Relaxed surfaces of CrV3Ir4 (P4/mmm)

Miller indices refer to the conventional cell with roughly a = 5.5 Å, c = 3.6 Å. A slab's termination, or an adsorbate's site, needn't be the most stable one. Unless it was free, the lattice is the bulk crystal's, which may come from another functional.

A (201) slab (10 Cr, 40 Ir and 30 V atoms), relaxed in r2SCAN:
80
Lattice="9.0816 0 0 0 11.0206 0 0 0 23.3051" pbc="T T F"
Cr 5.665 0 7.009
Cr 5.665 5.51 7.009
V 1.137 0 7.148
V 1.137 5.51 7.148
V 1.131 2.755 7.253
V 5.677 2.755 7.295
V 1.131 8.265 7.253
V 5.677 8.265 7.295
Ir 3.39 1.379 7.49
Ir 7.939 1.372 7.498
Ir 3.39 4.131 7.49
Ir 7.939 4.139 7.498
Ir 3.39 6.889 7.49
Ir 7.939 6.882 7.498
Ir 3.39 9.642 7.49
Ir 7.939 9.649 7.498
Ir 1.162 1.371 9.354
Ir 5.686 1.361 9.358
Ir 1.162 4.14 9.354
Ir 5.686 4.15 9.358
Ir 1.162 6.881 9.354
Ir 5.686 6.871 9.358
Ir 1.162 9.65 9.354
Ir 5.686 9.66 9.358
Cr 3.447 0 9.586
V 8.018 0 9.607
V 3.487 2.755 9.599
V 8.005 2.755 9.598
Cr 3.447 5.51 9.586
V 8.018 5.51 9.607
V 3.487 8.265 9.599
V 8.005 8.265 9.598
Cr 0.415 0 11.653
V 4.956 0 11.653
Ir 2.679 1.379 11.653
Ir 7.233 1.379 11.652
V 0.415 2.755 11.653
V 4.956 2.755 11.653
Ir 2.679 4.132 11.653
Ir 7.233 4.132 11.652
Cr 0.415 5.51 11.653
V 4.956 5.51 11.653
Ir 2.679 6.889 11.653
Ir 7.233 6.889 11.652
V 0.415 8.265 11.653
V 4.956 8.265 11.653
Ir 2.679 9.642 11.653
Ir 7.233 9.642 11.652
V 1.893 0 13.699
Cr 6.464 0 13.719
V 1.906 2.755 13.707
V 6.425 2.755 13.707
V 1.893 5.51 13.699
Cr 6.464 5.51 13.719
V 1.906 8.265 13.707
V 6.425 8.265 13.707
Ir 4.225 1.361 13.947
Ir 4.225 4.15 13.947
Ir 4.225 6.871 13.947
Ir 4.225 9.66 13.947
Ir 8.75 1.371 13.951
Ir 8.75 4.14 13.951
Ir 8.75 6.881 13.951
Ir 8.75 9.65 13.951
Ir 1.972 1.372 15.807
Ir 6.522 1.379 15.815
Ir 1.972 4.139 15.807
Ir 6.522 4.131 15.815
Ir 1.972 6.882 15.807
Ir 6.522 6.889 15.815
Ir 1.972 9.649 15.807
Ir 6.522 9.642 15.815
V 4.235 2.755 16.01
V 4.235 8.265 16.01
V 8.781 2.755 16.052
V 8.781 8.265 16.052
V 8.774 0 16.157
V 8.774 5.51 16.157
Cr 4.246 0 16.296
Cr 4.246 5.51 16.296

A (100) slab (2 Cr, 8 Ir and 6 V atoms, net moment 2.9 μB), relaxed in r2SCAN with the first 8 atoms held:
16
Lattice="3.6219 0 0 0 5.4776 0 0 0 24.1992" pbc="T T F"
V 0 0 10.035
V 0 2.739 10.035
Ir 1.811 1.365 11.409
Ir 1.811 4.113 11.409
Cr 0 0 12.79
V 0 2.739 12.79
Ir 1.811 1.365 14.172
Ir 1.811 4.113 14.172
Cr 0 0 7.235
V 0 2.739 7.618
Ir 1.811 1.351 8.609
Ir 1.811 4.127 8.609
V 0 0 15.581
V 0 2.739 15.677
Ir 1.811 1.363 16.81
Ir 1.811 4.115 16.81

A (111) slab (8 Cr, 32 Ir and 24 V atoms), relaxed in r2SCAN with the first 32 atoms held:
64
Lattice="6.5667 0 0 -2.5714 12.5683 0 0 0 23.8361" pbc="T T F"
V 4.856 1.201 9.933
Ir 0.434 2.774 9.937
V 2.571 4.343 9.933
Ir 4.709 5.912 9.929
V 0.287 7.485 9.933
Ir 2.432 9.058 9.937
V -1.998 10.627 9.933
Ir 0.14 12.196 9.929
Cr 0.574 0.474 11.258
Ir 2.711 2.05 11.257
V 4.856 3.616 11.258
Ir 0.434 5.183 11.258
Cr 2.571 6.759 11.258
Ir 4.709 8.334 11.257
V 0.287 9.901 11.258
Ir 2.432 11.467 11.258
Ir 5.003 1.321 12.586
V 0.574 2.89 12.582
Ir 2.711 4.459 12.578
V 4.856 6.032 12.582
Ir 0.434 7.606 12.586
V 2.571 9.174 12.582
Ir -1.858 10.743 12.578
V 0.287 12.316 12.582
Ir 0.714 0.597 13.906
V 2.858 2.164 13.907
Ir 5.003 3.731 13.907
Cr 0.574 5.306 13.907
Ir 2.711 6.882 13.906
V -1.711 8.448 13.907
Ir 0.434 10.015 13.907
Cr 2.571 11.59 13.907
Ir 4.722 1.061 7.445
V 4.611 5.854 7.433
Ir 0.153 7.346 7.445
V 0.041 12.138 7.433
V 0.335 2.669 7.471
Ir 2.375 4.236 7.47
V 2.332 8.953 7.471
Ir 4.373 10.52 7.47
Ir 4.82 3.593 8.436
Ir 0.251 9.877 8.436
Ir 0.535 0.438 8.478
Ir 2.533 6.722 8.478
Cr 2.673 1.981 8.607
V 0.363 5.152 8.645
Cr 4.671 8.266 8.607
V 2.361 11.437 8.645
V 5.03 1.418 15.214
V 2.799 4.474 15.236
V 0.461 7.702 15.214
V -1.77 10.759 15.236
Ir 0.66 2.955 15.293
Ir 4.934 6.092 15.303
Ir 2.657 9.239 15.293
Ir 0.365 12.376 15.303
V 0.925 0.745 16.353
Ir 3.091 2.334 16.386
Ir 0.868 5.539 16.354
V 2.923 7.029 16.353
Ir -1.478 8.619 16.386
Ir 2.866 11.823 16.354
Cr 5.202 3.878 16.652
Cr 0.633 10.162 16.652

A (101) slab (8 Cr, 32 Ir and 24 V atoms, net moment 1 μB), relaxed in r2SCAN with the first 24 atoms held:
64
Lattice="6.5667 0 0 0 11.0206 0 0 0 25.887" pbc="T T F"
V 4.856 0 11.054
V 4.856 2.755 11.054
V 4.856 5.51 11.054
V 4.856 8.265 11.054
Ir 2.711 1.381 11.807
Ir 2.711 4.129 11.807
Ir 2.711 6.892 11.807
Ir 2.711 9.639 11.807
Cr 0.574 0 12.565
V 0.574 2.755 12.565
Cr 0.574 5.51 12.565
V 0.574 8.265 12.565
Ir 5.003 1.381 13.322
Ir 5.003 4.129 13.322
Ir 5.003 6.892 13.322
Ir 5.003 9.639 13.322
V 2.858 0 14.075
V 2.858 2.755 14.075
V 2.858 5.51 14.075
V 2.858 8.265 14.075
Ir 0.714 1.381 14.828
Ir 0.714 4.129 14.828
Ir 0.714 6.892 14.828
Ir 0.714 9.639 14.828
Ir 2.306 1.378 7.428
Ir 2.288 4.13 7.402
Ir 2.288 6.891 7.402
Ir 2.306 9.642 7.428
V 0.316 0 8.162
V 0.269 2.774 8.175
V 0.309 5.51 8.163
V 0.269 8.247 8.175
Ir 4.707 1.367 8.843
Ir 4.707 9.653 8.843
Ir 4.693 4.141 8.854
Ir 4.693 6.88 8.854
Cr 2.537 0 9.526
V 2.55 2.762 9.489
Cr 2.515 5.51 9.504
V 2.55 8.258 9.489
Ir 0.414 1.384 10.358
Ir 0.414 4.124 10.354
Ir 0.414 6.897 10.354
Ir 0.414 9.637 10.358
Cr 5.13 0 15.564
V 5.076 2.771 15.57
Cr 5.107 5.51 15.554
V 5.076 8.25 15.57
Ir 2.961 1.379 16.387
Ir 2.953 4.135 16.407
Ir 2.953 6.886 16.407
Ir 2.961 9.641 16.387
V 0.885 0 17.059
V 0.871 2.734 17.067
V 0.864 5.51 17.088
V 0.871 8.286 17.067
Ir 5.387 1.379 17.698
Ir 5.41 4.128 17.707
Ir 5.41 6.893 17.707
Ir 5.387 9.641 17.698
V 3.392 2.743 18.489
V 3.392 8.277 18.489
Cr 3.332 5.51 18.648
Cr 3.26 0 18.674
